Relaxed crystal structures

Li2Ga7 (R3m), relaxed in r2SCAN:
{"group": "R3m", "cell": {"a": 8.393, "c": 16.691}, "sites": [["Li", "9b", 0.136, 0.864, 0.256], ["Li", "3a", 0, 0, 0.739], ["Ga", "3a", 0, 0, 0.4207], ["Ga", "3a", 0, 0, 0.5758], ["Ga", "9b", 0.1724, 0.8276, 0.0358], ["Ga", "9b", 0.8289, 0.1711, 0.9719], ["Ga", "9b", 0.8933, 0.1067, 0.1178], ["Ga", "9b", 0.1058, 0.8942, 0.8878]]}

Ga6As (R-3m), relaxed in r2SCAN:
{"group": "R-3m", "cell": {"a": 8.069, "c": 17.082}, "sites": [["As", "6c", 0, 0, 0.4171], ["Ga", "18h", 0.1731, 0.8269, 0.0277], ["Ga", "18h", 0.8916, 0.1084, 0.1157]]}
